Relaxed structures: Pm-3m ScPt(110) on P6422 TaSi2(10-10)

2 cells of ScPt(110) on 1 of TaSi2(10-10), with [1-10] along [1-210]; the film is strained by +2.7% and −0.2% in the plane and −0.8% along its normal. The learned potential PET-MAD placed the film on the substrate, for up to three pairs of terminations. DFT then relaxed up to 6 Å on each side of the interface, with the rest of the substrate held and the rest of the film rigid, and the same atoms of each slab alone.

The interface (10 Pt, 10 Sc, 18 Si and 9 Ta atoms), relaxed in r2SCAN+rVV10:
47
Lattice="4.7672 0 0 0 6.5525 0 0 0 35.84" pbc="T T F"
Ta 2.384 4.369 6.956
Si 3.484 0.061 7.265
Si 1.293 2.124 7.269
Si 0.001 4.371 7.908
Ta 3.566 2.202 8.723
Ta 1.2 6.541 8.716
Si 2.384 4.37 9.544
Si 1.231 2.187 10.091
Si 3.538 6.548 10.086
Ta 0 4.366 10.798
Si 1.251 0.004 11.419
Si 3.516 2.18 11.424
Si 2.384 4.368 12.066
Ta 3.575 0 12.82
Ta 1.192 2.184 12.82
Si 0 4.368 13.582
Si 3.632 2.185 14.245
Si 1.137 6.551 14.244
Ta 2.384 4.368 14.862
Si 1.129 2.194 15.535
Si 3.639 6.542 15.534
Si 0 4.368 16.215
Ta 3.571 2.193 16.963
Ta 1.201 6.542 16.962
Si 2.384 4.367 17.74
Si 1.192 2.323 18.12
Si 3.582 6.41 18.12
Sc 0.003 4.363 19.512
Sc 0.012 1.084 20.112
Pt 2.553 2.703 20.085
Pt 2.23 6.014 20.085
Pt 4.728 2.829 22.195
Sc 2.402 4.36 22.182
Pt 0.056 5.893 22.198
Sc 2.409 1.083 22.26
Sc 0.076 1.084 24.489
Pt 2.459 2.722 24.489
Sc 0.076 4.36 24.489
Pt 2.459 5.998 24.489
Sc 2.453 1.083 26.765
Pt 0.065 2.722 26.807
Sc 2.453 4.36 26.765
Pt 0.065 5.998 26.807
Pt 2.444 2.722 28.845
Pt 2.444 5.998 28.845
Sc 0.068 1.086 29.056
Sc 0.068 4.362 29.056

The slab of P6422 TaSi2(10-10) alone (18 Si and 9 Ta atoms), relaxed in r2SCAN+rVV10:
27
Lattice="4.7672 0 0 0 6.5525 0 0 0 25.6" pbc="T T F"
Ta 2.384 4.369 7.247
Si 3.484 0.061 7.556
Si 1.293 2.124 7.56
Si 0.001 4.371 8.199
Ta 3.566 2.202 9.014
Ta 1.2 6.541 9.008
Si 2.384 4.37 9.835
Si 1.231 2.187 10.382
Si 3.538 6.548 10.378
Ta 0 4.366 11.09
Si 1.251 0.004 11.711
Si 3.516 2.18 11.715
Si 2.384 4.368 12.357
Ta 3.575 0 13.112
Ta 1.192 2.184 13.112
Si 4.767 4.368 13.877
Si 3.629 2.188 14.541
Si 1.138 6.548 14.54
Ta 2.383 4.368 15.139
Si 1.123 2.201 15.841
Si 3.642 6.535 15.841
Si 4.766 4.367 16.549
Ta 1.243 0.02 17.236
Ta 3.521 2.162 17.237
Si 2.382 4.367 17.905
Si 1.047 2.422 18.419
Si 3.717 6.313 18.419

The strained slab of Pm-3m ScPt(110) alone (10 Pt and 10 Sc atoms), relaxed in r2SCAN+rVV10:
20
Lattice="4.7672 0 0 0 6.5525 0 0 0 22.4" pbc="T T F"
Sc 0.165 1.071 6.648
Sc 0.165 4.348 6.648
Pt 2.545 2.709 6.851
Pt 2.545 5.985 6.851
Sc 2.548 1.071 8.945
Pt 0.164 2.709 8.891
Sc 2.548 4.347 8.945
Pt 0.164 5.985 8.891
Sc 0.161 1.071 11.2
Pt 2.545 2.709 11.2
Sc 0.161 4.347 11.2
Pt 2.545 5.985 11.2
Sc 2.539 1.07 13.475
Pt 0.15 2.709 13.518
Sc 2.539 4.347 13.475
Pt 0.15 5.985 13.518
Pt 2.53 2.709 15.555
Pt 2.53 5.985 15.555
Sc 0.154 1.073 15.767
Sc 0.154 4.349 15.767

The interface (10 Pt, 10 Sc, 18 Si and 9 Ta atoms), relaxed in r2SCAN+rVV10:
47
Lattice="4.7672 0 0 0 6.5525 0 0 0 35.84" pbc="T T F"
Si 1.373 2.404 6.847
Si 3.402 6.343 6.851
Si 4.767 4.369 7.274
Ta 1.132 0.007 8.002
Ta 3.637 2.18 8.005
Si 2.384 4.37 8.626
Si 3.498 0.018 9.432
Si 1.273 2.169 9.432
Ta 4.765 4.369 10.05
Si 3.529 2.205 10.707
Si 1.238 6.534 10.704
Si 2.382 4.369 11.32
Ta 3.575 0 12.085
Ta 1.192 2.184 12.085
Si 0.005 4.369 12.832
Si 1.139 0.01 13.508
Si 3.634 2.175 13.512
Ta 2.39 4.373 14.141
Si 1.155 2.181 14.83
Si 3.638 6.549 14.823
Si 0.012 4.372 15.395
Ta 3.586 2.215 16.217
Ta 1.194 6.514 16.217
Si 2.436 4.348 17.164
Si 3.589 0.008 17.546
Si 1.081 2.147 17.613
Ta 0.07 4.425 18.117
Pt 0.65 0.365 19.27
Sc 3.13 1.983 19.547
Sc 2.658 5.286 20.049
Pt 0.82 3.162 20.211
Sc 0.457 1.34 22.11
Pt 2.893 3.014 22.232
Sc 0.386 4.714 22.279
Pt 2.799 6.345 22.473
Sc 2.763 1.451 24.53
Pt 0.379 3.089 24.53
Sc 2.763 4.727 24.53
Pt 0.379 6.366 24.53
Sc 0.373 1.451 26.805
Pt 2.752 3.089 26.848
Sc 0.373 4.727 26.805
Pt 2.752 6.366 26.848
Pt 0.364 3.089 28.885
Pt 0.364 6.366 28.885
Sc 2.755 1.453 29.097
Sc 2.755 4.729 29.097

The slab of P6422 TaSi2(10-10) alone (18 Si and 9 Ta atoms), relaxed in r2SCAN+rVV10:
27
Lattice="4.7672 0 0 0 6.5525 0 0 0 25.6" pbc="T T F"
Si 1.373 2.404 7.254
Si 3.402 6.343 7.258
Si 4.767 4.369 7.681
Ta 1.132 0.007 8.409
Ta 3.637 2.18 8.412
Si 2.384 4.37 9.033
Si 3.498 0.018 9.839
Si 1.273 2.169 9.839
Ta 4.765 4.369 10.457
Si 3.529 2.205 11.114
Si 1.238 6.534 11.111
Si 2.382 4.369 11.727
Ta 3.575 0 12.491
Ta 1.192 2.184 12.491
Si 4.765 4.368 13.227
Si 1.134 0.015 13.927
Si 3.632 2.172 13.926
Ta 2.381 4.368 14.544
Si 1.123 2.201 15.257
Si 3.638 6.54 15.255
Si 4.765 4.371 15.803
Ta 3.554 2.195 16.628
Ta 1.21 6.549 16.625
Si 2.376 4.373 17.403
Si 3.709 0.02 18.067
Si 1.043 2.134 18.092
Ta 4.759 4.352 18.407
